Relaxed structures from a DFT study of a Si dangling bond (backed by two Si and one O) near the interface of HfO2 on Si(001)

They can include metastable forms and reference structures, such as a clean host or a free molecule. Learned potentials proposed many of the starting structures, and made any amorphous part.

A reaction's end (H6Hf39O90Si104), relaxed in r2SCAN:
239
Lattice="10.8885 0 0 0 10.8885 0 -0.3885 -0.5417 31.6355" pbc="T T T"
H 4.16 6.715 0.152
O 1.241 9.436 0.196
O 1.228 4.163 0.263
Si 7.637 8.369 0.374
Si 0.08 10.567 0.406
Si 5.366 10.707 0.422
Si 2.426 3.071 0.535
Si -0.003 5.181 0.645
Si 2.319 8.286 0.603
Si 7.511 3.118 0.74
Si 5.906 4.896 0.738
H 4.057 6.55 0.875
Si 1.232 1.337 1.684
Si 9.305 9.481 1.696
Si 3.917 9.481 1.832
Si 6.554 1.307 1.851
Si 9.338 4.012 1.935
Si 4.017 4.062 1.93
Si 1.167 6.752 1.929
Si 6.725 6.762 1.892
Si 2.554 0.002 3.15
Si 8.012 -0.04 3.131
Si 10.748 2.606 3.169
Si 2.61 5.432 3.244
Si 5.286 8.109 3.197
Si 10.646 8.148 3.174
Si 5.24 2.624 3.293
Si 8.081 5.458 3.297
Si 9.366 1.292 4.543
Si 1.216 4.021 4.531
Si 1.166 9.515 4.506
Si 6.66 9.493 4.526
Si 3.881 1.288 4.621
Si 6.647 4.05 4.57
Si 3.924 6.794 4.606
Si 9.41 6.8 4.645
Si 5.295 -0.061 5.921
Si 10.712 -0.049 5.92
Si 2.543 2.684 5.945
Si 8.018 2.678 5.908
Si 5.282 5.406 5.941
Si 10.778 5.397 5.928
Si 2.529 8.159 5.906
Si 7.999 8.154 5.936
Si 1.175 1.323 7.283
Si 6.649 1.318 7.284
Si 3.916 4.045 7.307
Si 9.383 4.044 7.263
Si 1.219 6.769 7.306
Si 6.646 6.782 7.283
Si 3.916 9.485 7.273
Si 9.36 9.493 7.309
Si 2.559 -0.032 8.616
Si 10.724 2.693 8.644
Si 8.025 5.418 8.61
Si 5.265 8.123 8.64
Si 7.999 -0.036 8.671
Si 5.287 2.677 8.655
Si 2.571 5.41 8.682
Si 10.721 8.122 8.659
Si 3.895 1.314 10.005
Si 9.371 1.344 10.011
Si 1.19 4.038 10.032
Si 6.669 4.074 9.974
Si 9.363 6.748 10.02
Si 3.946 6.767 10.038
Si 1.22 9.496 9.987
Si 6.608 9.482 10.017
Si -0.123 -0.014 11.337
Si 8.026 2.742 11.345
Si 5.234 -0.043 11.377
Si 2.551 2.669 11.393
Si 5.315 5.388 11.378
Si 10.729 5.403 11.403
Si 2.57 8.144 11.363
Si 7.952 8.081 11.358
Si 6.587 1.421 12.626
Si 9.36 9.489 12.585
Si 3.944 4.026 12.726
Si 1.247 6.765 12.725
Si 1.201 1.318 12.794
Si 9.372 4.053 12.794
Si 6.631 6.722 12.807
Si 3.888 9.479 12.789
Si 7.992 0.038 13.809
Si 10.694 8.144 13.958
Si 5.277 2.689 14.135
Si 2.652 5.408 14.096
Si 5.225 8.078 14.142
Si 2.549 -0.036 14.194
Si -0.12 2.72 14.17
Si 8.003 5.364 14.207
Si 6.687 9.589 15.154
Si 9.244 1.315 15.302
Si 9.473 6.762 15.413
Si 1.124 9.415 15.432
Si 1.316 4.088 15.519
Si 3.967 1.299 15.568
Si 6.6 4.018 15.611
Si 3.927 6.719 15.64
Si 8.117 8.338 16.437
Si 10.33 10.598 16.56
Si 0.342 5.863 16.721
Si 1.988 7.615 16.662
Si 5.557 -0.019 16.752
Si 7.688 2.287 16.79
Si 2.914 2.959 16.894
Si 5.146 5.201 17.108
O 9.182 9.482 17.202
O 6.643 1.101 17.331
O 6.982 7.647 17.333
O 4.033 4.015 17.574
O 10.585 0.429 18.021
H 8.39 2.83 17.979
O 5.004 9.888 17.965
H 2.169 8.047 18.066
O -0.016 5.418 18.233
O 2.348 2.323 18.29
O 5.732 5.757 18.535
Hf 5.969 8.003 19.033
Hf 9.222 10.236 19.308
O 7.709 8.99 19.407
Hf 0.988 1.403 19.463
O 1.666 10.299 19.542
O 3.903 7.892 19.578
Hf 3.67 10.004 19.705
O 10.567 2.845 19.784
O 8.573 6.157 19.849
O 8.079 0.905 19.882
O 4.325 1.066 19.929
O 5.968 3.019 20.03
Hf 10.11 4.865 19.974
Hf 3.935 3.174 20.204
O 10.106 8.75 20.308
Hf 6.823 4.962 20.445
O 2.474 4.564 20.485
O 5.481 9.731 20.624
O 8.498 3.783 20.658
O 6.511 7.134 20.746
O 10.479 0.384 20.784
Hf 6.241 0.9 20.772
O 2.08 1.975 21.07
O 4.809 5.067 21.053
Hf 3.33 6.623 21.138
Hf 8.376 7.856 21.172
Hf 9.202 2.016 21.383
O 0.343 5.289 21.548
Hf 0.853 9.589 21.479
O 1.515 7.656 21.581
O 2.945 10.077 21.635
O 7.616 9.912 21.888
O 7.301 1.95 22.182
O 4.042 2.889 22.24
Hf 1.66 3.821 22.287
O 4.415 7.675 22.329
O 9.136 6.363 22.419
O 6.896 4.954 22.495
O 5.237 0.48 22.643
O -0.229 2.838 22.557
Hf 3.192 0.877 22.745
Hf 5.691 9.122 22.754
O 3.032 5.446 22.936
O 10.182 8.752 22.858
Hf 0.159 6.779 23.004
Hf 5.013 4.54 23.224
O 7.41 7.976 23.245
O 1.069 -0.231 23.262
O 9.217 0.783 23.398
O 2.036 2.272 23.684
Hf 8.615 9.769 23.717
Hf 7.833 6.023 24.019
Hf 0.203 1.496 24.089
Hf 6.776 1.498 24.092
O 0.864 5.059 24.066
O 1.639 7.743 24.349
O 5.985 3.259 24.406
O 6.662 10.365 24.435
O 3.299 -0.242 24.492
O 5.725 6.004 24.515
O 9.933 6.675 24.843
O 4.96 8.593 24.757
Hf 2.619 6.008 24.959
O 3.663 4.254 25.094
O 8.547 4.435 25.211
Hf 1.648 9.592 25.266
O 0.246 2.881 25.537
O 5.124 1.345 25.59
O 8.848 9.631 25.708
O 0.728 0.423 25.795
O 7.99 1.526 25.762
Hf 10.517 4.825 25.772
O 7.65 7.057 25.846
Hf 4.781 10.281 25.89
Hf 5.675 7.264 26.104
Hf 4.382 3.003 26.407
O 3.665 6.832 26.51
O 1.414 5.679 26.557
Hf 9.409 7.791 26.577
O 0.336 8.741 26.724
Hf 7.798 3.301 26.839
O 3.048 9.496 26.785
O 5.939 4.203 26.893
O 6.218 9.204 27.056
Hf 8.003 -0.12 27.311
O 2.502 2.718 27.341
Hf 0.477 1.846 27.357
O 9.775 3.396 27.354
O 9.891 6.009 27.513
O 4.488 0.336 27.937
O 9.814 0.516 27.855
O 7.091 1.715 28.016
Hf 2.339 6.686 28.14
O 6.114 6.742 28.123
O 8.895 8.918 28.222
O 1.428 0.243 28.556
O 4.724 2.964 28.743
O 7.833 4.335 28.733
O 3.677 5.318 28.746
Hf -0.088 9.753 28.707
Hf 3.11 9.947 28.797
Hf 5.864 4.891 28.881
Hf 10.083 4.636 29.02
O 1.615 8.492 28.989
O 0.526 2.987 29.096
O 6.925 -0.432 29.187
Hf 2.5 3.632 29.16
O 1.193 5.38 29.181
O 4.357 8.448 29.245
Hf 6.347 8.49 29.184
Hf 5.629 1.179 29.274
O 7.489 7.356 30.479
O 10.156 10.32 30.514
O 4.44 -0.02 30.65
O 2.791 2.425 30.731
O 5.453 4.774 30.81
H 7.341 2.233 30.901
O 9.768 5.106 30.92
H 2.409 7.208 30.949
O 6.081 9.003 31.567

A reaction's end (H6Hf39O90Si104), relaxed in r2SCAN:
239
Lattice="10.8885 0 0 0 10.8885 0 -0.3885 -0.5417 31.6355" pbc="T T T"
O 6.568 9.636 0.055
O 1.334 9.36 0.182
O 1.199 4.174 0.304
Si 7.666 8.415 0.44
Si 0.155 10.482 0.41
Si 5.451 10.783 0.511
Si 2.392 3.075 0.582
Si 7.438 3.207 0.744
Si 5.797 4.995 0.684
Si 10.87 5.215 0.66
Si 2.364 8.252 0.814
Si 1.214 1.326 1.7
Si 9.345 9.498 1.747
Si 6.577 1.391 1.937
Si 3.975 4.125 1.941
Si 9.295 4.055 1.931
Si 6.677 6.804 1.888
Si 3.95 9.557 1.901
Si 1.1 6.766 2.039
Si 2.55 0.045 3.199
Si 8.043 0.009 3.166
Si 10.714 2.627 3.161
Si 5.281 8.147 3.239
Si 5.218 2.702 3.327
Si 2.585 5.459 3.295
Si 8.034 5.493 3.302
Si 10.614 8.176 3.267
Si 1.188 4.032 4.548
Si 6.668 9.533 4.547
Si 9.371 1.331 4.586
Si 6.629 4.097 4.609
Si 3.914 6.829 4.64
Si 1.167 9.547 4.553
Si 3.868 1.346 4.652
Si 9.354 6.821 4.686
Si 5.287 -0.022 5.932
Si 8.004 2.712 5.934
Si 10.75 5.417 5.943
Si 2.523 8.187 5.944
Si 10.713 -0.013 5.959
Si 2.519 2.718 5.979
Si 5.268 5.447 5.98
Si 7.974 8.19 5.978
Si 6.637 1.347 7.305
Si 1.169 1.352 7.322
Si 3.899 4.078 7.333
Si 9.369 4.071 7.291
Si 1.199 6.791 7.32
Si 6.627 6.819 7.323
Si 3.913 9.521 7.294
Si 9.352 9.524 7.336
Si 2.555 -0.005 8.642
Si 8.013 5.447 8.633
Si 7.988 -0.007 8.692
Si 5.274 2.705 8.673
Si 10.71 2.721 8.67
Si 2.553 5.439 8.703
Si 10.71 8.146 8.679
Si 5.251 8.158 8.67
Si 3.888 1.34 10.027
Si 9.361 1.368 10.03
Si 6.659 4.099 9.99
Si 9.354 6.773 10.04
Si 1.214 9.517 10.003
Si 6.601 9.51 10.039
Si 1.179 4.063 10.053
Si 3.931 6.795 10.056
Si -0.131 0.008 11.349
Si 5.227 -0.019 11.396
Si 2.542 2.693 11.41
Si 8.016 2.766 11.359
Si 5.304 5.413 11.389
Si 10.72 5.426 11.42
Si 7.944 8.104 11.376
Si 2.56 8.167 11.382
Si 6.581 1.443 12.639
Si 9.355 9.51 12.597
Si 3.938 4.048 12.738
Si 1.241 6.784 12.738
Si 1.192 1.338 12.805
Si 9.364 4.073 12.806
Si 6.623 6.741 12.819
Si 3.882 9.5 12.801
Si 7.988 0.061 13.816
Si 10.688 8.161 13.965
Si 5.271 2.708 14.144
Si 2.648 5.427 14.107
Si 2.542 -0.017 14.2
Si -0.128 2.739 14.18
Si 7.995 5.38 14.215
Si 5.218 8.096 14.152
Si 6.685 9.605 15.155
Si 9.238 1.333 15.311
Si 9.471 6.773 15.415
Si 1.124 9.428 15.433
Si 1.315 4.101 15.524
Si 3.964 1.313 15.572
Si 6.597 4.03 15.617
Si 3.924 6.736 15.652
Si 8.113 8.347 16.43
Si 10.329 -0.281 16.551
Si 0.342 5.876 16.718
Si 1.983 7.63 16.668
Si 5.554 -0.01 16.751
Si 7.68 2.299 16.802
Si 2.915 2.97 16.897
Si 5.145 5.21 17.108
O 9.183 9.489 17.194
O 6.632 1.113 17.34
O 6.976 7.652 17.322
O 4.032 4.026 17.582
O 10.593 0.428 18.015
H 8.379 2.844 17.991
O 5.002 9.888 17.957
H 2.153 8.062 18.073
O -0.012 5.421 18.227
O 2.36 2.326 18.295
O 5.742 5.761 18.534
Hf 5.976 8.001 19.03
Hf 9.236 10.217 19.295
O 7.722 8.976 19.397
Hf 0.996 1.388 19.452
O 1.669 10.282 19.528
O 3.906 7.877 19.568
Hf 3.672 9.987 19.691
O 10.577 2.832 19.773
O 8.573 6.148 19.834
O 8.089 0.883 19.859
O 4.322 1.051 19.92
O 5.97 3.005 20.004
Hf 10.108 4.854 19.958
Hf 3.938 3.161 20.182
O 10.12 8.728 20.29
Hf 6.826 4.955 20.42
O 2.477 4.548 20.472
O 8.498 3.769 20.632
O 5.488 9.716 20.603
Hf 6.246 0.887 20.741
O 6.516 7.134 20.745
O 10.489 0.366 20.774
O 4.812 5.05 21.032
O 2.087 1.958 21.059
Hf 3.335 6.601 21.12
Hf 8.387 7.841 21.166
Hf 9.211 2.002 21.355
O 0.343 5.267 21.53
Hf 0.86 9.562 21.461
O 1.52 7.631 21.567
O 2.952 10.063 21.622
O 7.622 9.877 21.878
O 7.314 1.931 22.138
O 4.056 2.869 22.223
Hf 1.659 3.795 22.268
O 4.413 7.655 22.317
O 9.134 6.339 22.409
O -0.227 2.811 22.545
O 6.9 4.972 22.462
O 5.26 0.464 22.623
Hf 3.216 0.868 22.722
Hf 5.699 9.094 22.735
O 10.176 8.722 22.835
O 3.04 5.412 22.92
Hf 0.157 6.748 22.988
Hf 5.035 4.515 23.206
O 1.071 -0.281 23.257
O 7.417 7.957 23.26
O 9.214 0.762 23.377
O 2.037 2.242 23.662
Hf 8.621 9.745 23.706
O 0.863 5.015 24.037
Hf 7.828 5.995 24.013
Hf 0.212 1.454 24.064
Hf 6.801 1.496 24.05
O 6.097 3.277 24.323
O 1.635 7.702 24.329
O 6.667 10.362 24.438
O 3.315 -0.247 24.469
O 5.712 5.994 24.506
O 4.972 8.594 24.735
O 9.931 6.628 24.826
Hf 2.628 5.958 24.919
O 3.685 4.205 25.096
O 8.554 4.396 25.184
Hf 1.672 9.559 25.226
O 0.249 2.822 25.528
O 5.117 1.403 25.559
O 8.012 1.486 25.733
Hf 10.508 4.759 25.743
O 8.881 9.573 25.686
O 0.721 0.364 25.773
Hf 4.834 10.314 25.847
O 7.644 6.993 25.872
Hf 5.665 7.267 26.088
Hf 4.32 2.988 26.488
O 1.404 5.594 26.503
O 3.638 6.847 26.459
Hf 9.426 7.737 26.551
O 0.359 8.684 26.721
O 3.095 9.477 26.723
Hf 7.787 3.253 26.811
O 5.944 4.139 26.88
O 6.274 9.203 27.008
Hf 8.019 -0.144 27.269
Hf 0.451 1.772 27.344
O 9.761 3.346 27.337
O 2.467 2.556 27.365
O 9.93 5.955 27.51
O 4.532 0.32 27.9
O 9.84 0.411 27.857
O 7.153 1.685 27.999
Hf 2.319 6.533 28.067
O 6.027 6.728 28.139
O 8.886 8.814 28.218
O 3.654 5.007 28.335
O 1.427 0.168 28.557
O 7.821 4.324 28.73
Hf -0.056 9.655 28.697
Hf 3.129 9.903 28.684
O 4.769 2.875 28.801
Hf 5.84 4.843 28.847
O 1.726 8.39 28.941
Hf 10.063 4.58 29.015
O 0.485 2.91 29.091
Hf 6.531 8.484 29.149
O 7.038 -0.445 29.162
Hf 2.466 3.509 29.166
O 1.242 5.275 29.207
Hf 5.68 1.118 29.279
O 4.584 8.722 29.347
H 3.808 7.175 29.749
H 3.537 6.497 29.953
O 7.53 7.385 30.55
O 10.208 10.192 30.514
O 4.612 0.155 30.785
O 2.743 2.382 30.78
O 5.249 4.874 30.755
H 7.276 2.271 30.916
O 9.792 5.12 30.904
H 2.577 6.915 31.372

A reaction's end (H6Hf39O90Si104), relaxed in r2SCAN:
239
Lattice="10.8885 0 0 0 10.8885 0 -0.3885 -0.5417 31.6355" pbc="T T T"
O 1.329 9.392 0.171
O 1.188 4.103 0.28
Si 7.648 8.373 0.379
Si 0.142 10.501 0.404
Si 5.385 10.716 0.434
Si 2.403 3.018 0.536
Si 10.879 5.165 0.648
Si 7.488 3.16 0.735
Si 5.872 4.945 0.729
Si 2.406 8.271 0.675
Si 1.229 1.302 1.704
Si 9.333 9.465 1.694
Si 6.564 1.329 1.849
Si 9.322 4.02 1.943
Si 3.999 4.063 1.908
Si 1.175 6.742 1.93
Si 6.711 6.784 1.894
Si 3.949 9.514 1.889
Si 8.03 -0.033 3.117
Si 2.561 0.01 3.189
Si 10.738 2.599 3.165
Si 2.613 5.426 3.243
Si 5.295 8.116 3.225
Si 10.655 8.136 3.182
Si 5.237 2.641 3.286
Si 8.064 5.465 3.302
Si 9.367 1.291 4.55
Si 1.214 4.017 4.527
Si 1.17 9.506 4.52
Si 6.679 9.505 4.529
Si 3.89 1.308 4.634
Si 6.641 4.052 4.576
Si 3.925 6.789 4.613
Si 9.406 6.798 4.648
Si 5.304 -0.054 5.922
Si 10.714 -0.051 5.926
Si 8.016 2.677 5.91
Si 10.776 5.393 5.927
Si 2.533 8.152 5.916
Si 8.007 8.16 5.942
Si 2.542 2.693 5.954
Si 5.282 5.407 5.951
Si 1.178 1.324 7.286
Si 6.652 1.32 7.291
Si 3.915 4.049 7.317
Si 9.384 4.043 7.265
Si 1.217 6.765 7.309
Si 6.649 6.787 7.286
Si 3.922 9.488 7.272
Si 9.365 9.495 7.318
Si 2.563 -0.032 8.617
Si 10.725 2.693 8.646
Si 8.027 5.419 8.611
Si 5.269 8.126 8.642
Si 8.002 -0.034 8.677
Si 5.288 2.679 8.66
Si 2.57 5.412 8.69
Si 10.724 8.121 8.664
Si 3.896 1.314 10.008
Si 9.374 1.345 10.014
Si 1.19 4.037 10.036
Si 6.671 4.076 9.975
Si 9.364 6.748 10.023
Si 3.947 6.771 10.04
Si 1.224 9.496 9.988
Si 6.611 9.483 10.021
Si -0.12 -0.013 11.338
Si 8.028 2.744 11.346
Si 5.235 -0.043 11.38
Si 2.553 2.669 11.395
Si 5.317 5.39 11.379
Si 10.73 5.403 11.405
Si 2.573 8.146 11.366
Si 7.954 8.081 11.361
Si 6.589 1.422 12.626
Si 9.362 9.489 12.585
Si 3.946 4.027 12.726
Si 1.25 6.766 12.725
Si 1.202 1.318 12.795
Si 9.373 4.054 12.796
Si 6.633 6.723 12.809
Si 3.891 9.48 12.791
Si 7.995 0.04 13.809
Si 10.697 8.144 13.958
Si 5.279 2.69 14.135
Si 2.654 5.409 14.095
Si 5.227 8.079 14.143
Si 2.551 -0.035 14.195
Si -0.119 2.721 14.17
Si 8.004 5.364 14.208
Si 6.689 9.59 15.153
Si 9.245 1.316 15.302
Si 9.476 6.763 15.412
Si 1.127 9.415 15.432
Si 1.318 4.088 15.517
Si 3.969 1.3 15.568
Si 6.601 4.018 15.61
Si 3.929 6.72 15.64
Si 8.119 8.338 16.435
Si 10.333 10.598 16.559
Si 0.344 5.863 16.717
Si 1.99 7.615 16.661
Si 5.558 -0.019 16.751
Si 7.689 2.288 16.791
Si 2.916 2.959 16.893
Si 5.147 5.2 17.106
O 9.186 9.482 17.2
O 6.643 1.101 17.331
O 6.984 7.646 17.33
O 4.034 4.016 17.572
O 10.589 0.428 18.02
H 8.39 2.833 17.98
O 5.005 9.887 17.963
H 2.169 8.046 18.066
O -0.014 5.416 18.228
O 2.35 2.321 18.288
O 5.734 5.758 18.532
Hf 5.97 8.003 19.03
Hf 9.226 10.234 19.305
O 7.71 8.991 19.404
Hf 0.991 1.4 19.462
O 1.667 10.295 19.541
O 3.903 7.889 19.576
Hf 3.671 10.001 19.704
O 10.572 2.843 19.784
O 8.573 6.157 19.843
O 8.083 0.903 19.875
O 4.327 1.062 19.927
O 5.97 3.017 20.024
Hf 10.109 4.865 19.968
Hf 3.938 3.17 20.204
O 10.108 8.747 20.305
Hf 6.824 4.96 20.437
O 2.475 4.559 20.482
O 5.482 9.727 20.621
O 8.499 3.782 20.652
O 6.511 7.133 20.741
O 10.481 0.382 20.782
Hf 6.245 0.893 20.767
O 4.81 5.062 21.048
O 2.083 1.971 21.069
Hf 3.333 6.619 21.134
Hf 8.375 7.856 21.168
Hf 9.205 2.015 21.378
O 0.342 5.287 21.541
Hf 0.854 9.586 21.478
O 1.517 7.652 21.577
O 2.948 10.076 21.635
O 7.614 9.914 21.885
O 7.305 1.946 22.172
O 4.049 2.883 22.239
Hf 1.656 3.816 22.281
O 4.415 7.671 22.327
O 9.134 6.362 22.413
O 6.897 4.963 22.485
O 5.241 0.477 22.642
O -0.23 2.833 22.558
Hf 3.196 0.877 22.743
Hf 5.69 9.121 22.752
O 3.034 5.434 22.931
O 10.18 8.75 22.852
Hf 0.156 6.776 22.999
Hf 5.022 4.532 23.221
O 7.41 7.977 23.241
O 1.069 -0.237 23.263
O 9.215 0.783 23.398
O 2.035 2.269 23.681
Hf 8.615 9.768 23.715
Hf 7.831 6.022 24.014
Hf 0.206 1.489 24.091
Hf 6.782 1.501 24.083
O 0.858 5.049 24.054
O 1.636 7.737 24.343
O 6.028 3.272 24.385
O 6.665 10.368 24.439
O 3.299 -0.24 24.491
O 5.719 6.006 24.512
O 9.929 6.667 24.834
O 4.96 8.606 24.75
Hf 2.618 5.995 24.941
O 3.668 4.238 25.099
O 8.541 4.433 25.207
Hf 1.657 9.586 25.265
O 0.252 2.87 25.544
O 5.11 1.369 25.58
O 8.863 9.628 25.703
O 0.726 0.41 25.797
O 7.989 1.52 25.761
Hf 10.509 4.811 25.763
O 7.645 7.059 25.838
Hf 4.79 10.297 25.886
Hf 5.667 7.272 26.094
Hf 4.349 2.997 26.44
O 1.403 5.667 26.533
O 3.652 6.846 26.479
Hf 9.407 7.782 26.567
O 0.349 8.716 26.73
Hf 7.782 3.296 26.831
O 3.06 9.5 26.782
O 5.92 4.185 26.901
O 6.228 9.214 27.047
Hf 8.007 -0.123 27.308
Hf 0.473 1.835 27.367
O 2.491 2.708 27.373
O 9.759 3.384 27.351
O 9.882 5.998 27.5
O 4.491 0.348 27.935
O 9.817 0.501 27.867
O 7.091 1.712 28.015
Hf 2.317 6.669 28.102
O 6.109 6.743 28.11
O 8.894 8.902 28.216
O 1.428 0.226 28.549
O 7.817 4.339 28.733
O 3.666 5.291 28.652
Hf -0.074 9.729 28.696
O 4.725 2.962 28.798
Hf 3.122 9.939 28.795
Hf 5.847 4.899 28.876
Hf 10.062 4.63 29.012
O 1.643 8.471 28.992
O 0.508 2.987 29.101
O 6.942 -0.433 29.189
Hf 2.481 3.629 29.2
O 1.172 5.383 29.163
Hf 6.377 8.49 29.176
Hf 5.634 1.174 29.282
O 4.397 8.475 29.253
O 7.497 7.355 30.486
O 10.198 10.258 30.52
O 4.458 -0.015 30.663
O 2.728 2.333 30.72
O 5.382 4.86 30.81
H 7.318 2.279 30.895
O 9.771 5.092 30.92
H 3.257 4.993 31.032
H 2.676 7.153 31.115
H 2.525 4.991 31.196
O 6.102 9.015 31.585

A reaction's end (H6Hf39O90Si104), relaxed in r2SCAN:
239
Lattice="10.8885 0 0 0 10.8885 0 -0.3885 -0.5417 31.6355" pbc="T T T"
O 1.331 9.392 0.17
O 1.188 4.1 0.281
Si 7.648 8.373 0.378
Si 0.143 10.5 0.404
Si 5.385 10.715 0.434
Si 2.404 3.017 0.537
Si -0.008 5.165 0.648
Si 7.488 3.161 0.735
Si 5.872 4.945 0.729
Si 2.408 8.272 0.674
Si 1.23 1.301 1.704
Si 9.334 9.464 1.693
Si 6.566 1.329 1.849
Si 9.323 4.02 1.943
Si 4 4.063 1.908
Si 1.177 6.741 1.929
Si 6.712 6.784 1.895
Si 3.95 9.515 1.89
Si 8.032 -0.033 3.116
Si 2.562 0.009 3.19
Si 10.739 2.599 3.165
Si 2.614 5.426 3.243
Si 5.296 8.116 3.226
Si 10.656 8.135 3.181
Si 5.238 2.641 3.286
Si 8.065 5.465 3.302
Si 9.368 1.291 4.549
Si 1.215 4.016 4.526
Si 1.171 9.506 4.519
Si 6.68 9.505 4.529
Si 3.891 1.308 4.635
Si 6.642 4.052 4.576
Si 3.926 6.789 4.613
Si 9.407 6.798 4.648
Si 5.305 -0.054 5.922
Si 10.715 -0.051 5.926
Si 8.017 2.677 5.91
Si 10.777 5.392 5.926
Si 2.534 8.152 5.916
Si 8.008 8.16 5.942
Si 2.543 2.693 5.954
Si 5.283 5.407 5.951
Si 1.179 1.323 7.286
Si 6.653 1.32 7.292
Si 3.916 4.049 7.317
Si 9.384 4.043 7.264
Si 1.218 6.765 7.309
Si 6.65 6.787 7.285
Si 3.923 9.487 7.272
Si 9.366 9.495 7.319
Si 2.564 -0.032 8.617
Si 10.726 2.693 8.646
Si 8.028 5.419 8.61
Si 5.27 8.125 8.642
Si 8.002 -0.034 8.677
Si 5.289 2.678 8.66
Si 2.57 5.412 8.69
Si 10.724 8.121 8.664
Si 3.897 1.314 10.008
Si 9.375 1.345 10.014
Si 1.19 4.037 10.036
Si 6.672 4.076 9.975
Si 9.365 6.747 10.023
Si 3.948 6.77 10.04
Si 1.225 9.496 9.988
Si 6.611 9.483 10.021
Si -0.119 -0.014 11.338
Si 8.028 2.744 11.346
Si 5.236 -0.043 11.38
Si 2.553 2.669 11.395
Si 5.318 5.39 11.379
Si 10.731 5.402 11.405
Si 2.574 8.146 11.366
Si 7.955 8.081 11.36
Si 6.59 1.422 12.626
Si 9.363 9.489 12.585
Si 3.947 4.027 12.726
Si 1.25 6.765 12.725
Si 1.203 1.318 12.795
Si 9.374 4.054 12.796
Si 6.633 6.722 12.809
Si 3.892 9.48 12.791
Si 7.995 0.039 13.809
Si 10.697 8.144 13.958
Si 5.28 2.69 14.135
Si 2.654 5.408 14.095
Si 5.228 8.078 14.143
Si 2.552 -0.035 14.195
Si -0.118 2.721 14.17
Si 8.005 5.364 14.208
Si 6.69 9.589 15.154
Si 9.246 1.315 15.302
Si 9.476 6.763 15.412
Si 1.127 9.415 15.431
Si 1.319 4.088 15.518
Si 3.97 1.3 15.568
Si 6.602 4.018 15.611
Si 3.929 6.72 15.64
Si 8.12 8.338 16.435
Si 10.333 10.598 16.558
Si 0.345 5.864 16.718
Si 1.991 7.616 16.661
Si 5.559 -0.019 16.752
Si 7.69 2.287 16.791
Si 2.917 2.959 16.893
Si 5.147 5.2 17.106
O 9.186 9.482 17.2
O 6.644 1.101 17.331
O 6.985 7.647 17.33
O 4.034 4.015 17.573
O 10.59 0.429 18.019
H 8.392 2.831 17.979
O 5.005 9.887 17.963
H 2.172 8.049 18.064
O -0.013 5.417 18.228
O 2.351 2.321 18.289
O 5.734 5.757 18.532
Hf 5.97 8.003 19.03
Hf 9.226 10.234 19.304
O 7.71 8.991 19.404
Hf 0.991 1.401 19.462
O 1.666 10.295 19.541
O 3.903 7.889 19.576
Hf 3.671 10.001 19.704
O 10.572 2.844 19.784
O 8.574 6.157 19.843
O 8.083 0.903 19.876
O 4.327 1.062 19.927
O 5.97 3.017 20.024
Hf 10.109 4.865 19.968
Hf 3.938 3.17 20.204
O 10.108 8.748 20.304
Hf 6.823 4.961 20.437
O 2.475 4.559 20.482
O 5.481 9.726 20.622
O 8.499 3.782 20.652
O 6.511 7.133 20.741
O 10.481 0.382 20.782
Hf 6.245 0.893 20.767
O 4.81 5.062 21.048
O 2.083 1.971 21.069
Hf 3.333 6.619 21.135
Hf 8.376 7.856 21.169
Hf 9.205 2.015 21.378
O 0.342 5.287 21.541
Hf 0.854 9.586 21.478
O 1.517 7.652 21.577
O 2.947 10.076 21.635
O 7.613 9.915 21.886
O 7.305 1.946 22.172
O 4.048 2.883 22.239
Hf 1.656 3.816 22.281
O 4.415 7.671 22.328
O 9.134 6.362 22.413
O 6.897 4.963 22.485
O 5.241 0.477 22.642
O -0.23 2.833 22.558
Hf 3.196 0.877 22.743
Hf 5.69 9.121 22.752
O 3.034 5.434 22.932
O 10.179 8.749 22.852
Hf 0.156 6.776 22.999
Hf 5.022 4.532 23.221
O 7.409 7.977 23.241
O 1.069 -0.238 23.263
O 9.215 0.783 23.399
O 2.035 2.268 23.681
Hf 8.615 9.768 23.715
Hf 7.831 6.022 24.014
Hf 0.206 1.488 24.091
Hf 6.782 1.501 24.083
O 0.858 5.049 24.054
O 1.636 7.737 24.343
O 6.028 3.272 24.385
O 6.664 10.368 24.44
O 3.299 -0.241 24.491
O 5.719 6.006 24.512
O 9.929 6.667 24.835
O 4.96 8.605 24.751
Hf 2.618 5.995 24.942
O 3.667 4.238 25.099
O 8.541 4.432 25.207
Hf 1.657 9.586 25.265
O 0.252 2.87 25.544
O 5.11 1.37 25.58
O 8.863 9.628 25.703
O 0.726 0.41 25.797
O 7.989 1.519 25.762
Hf 10.508 4.811 25.763
O 7.644 7.059 25.838
Hf 4.79 10.297 25.886
Hf 5.667 7.272 26.095
Hf 4.348 2.997 26.441
O 1.403 5.667 26.533
O 3.652 6.846 26.479
Hf 9.407 7.782 26.567
O 0.349 8.715 26.73
Hf 7.782 3.295 26.831
O 3.06 9.5 26.782
O 5.92 4.185 26.902
O 6.228 9.214 27.047
Hf 8.007 -0.123 27.308
Hf 0.473 1.835 27.368
O 2.491 2.708 27.374
O 9.759 3.384 27.351
O 9.881 5.998 27.5
O 4.492 0.347 27.935
O 9.817 0.501 27.867
O 7.091 1.711 28.015
Hf 2.317 6.669 28.102
O 6.109 6.743 28.11
O 8.893 8.902 28.216
O 1.428 0.226 28.549
O 7.817 4.338 28.733
O 3.666 5.29 28.651
Hf -0.073 9.729 28.696
O 4.726 2.962 28.798
Hf 3.123 9.938 28.796
Hf 5.847 4.898 28.877
Hf 10.061 4.63 29.013
O 1.643 8.471 28.992
O 0.507 2.987 29.101
O 6.943 -0.433 29.189
Hf 2.48 3.629 29.2
O 1.172 5.383 29.163
Hf 6.377 8.489 29.176
Hf 5.635 1.173 29.282
O 4.397 8.475 29.253
O 7.497 7.354 30.486
O 10.198 10.258 30.52
O 4.458 -0.016 30.663
O 2.729 2.334 30.72
O 5.381 4.861 30.81
H 7.317 2.281 30.894
O 9.771 5.091 30.921
H 3.255 5 31.031
H 2.68 7.159 31.113
H 2.523 5 31.194
O 6.102 9.014 31.585
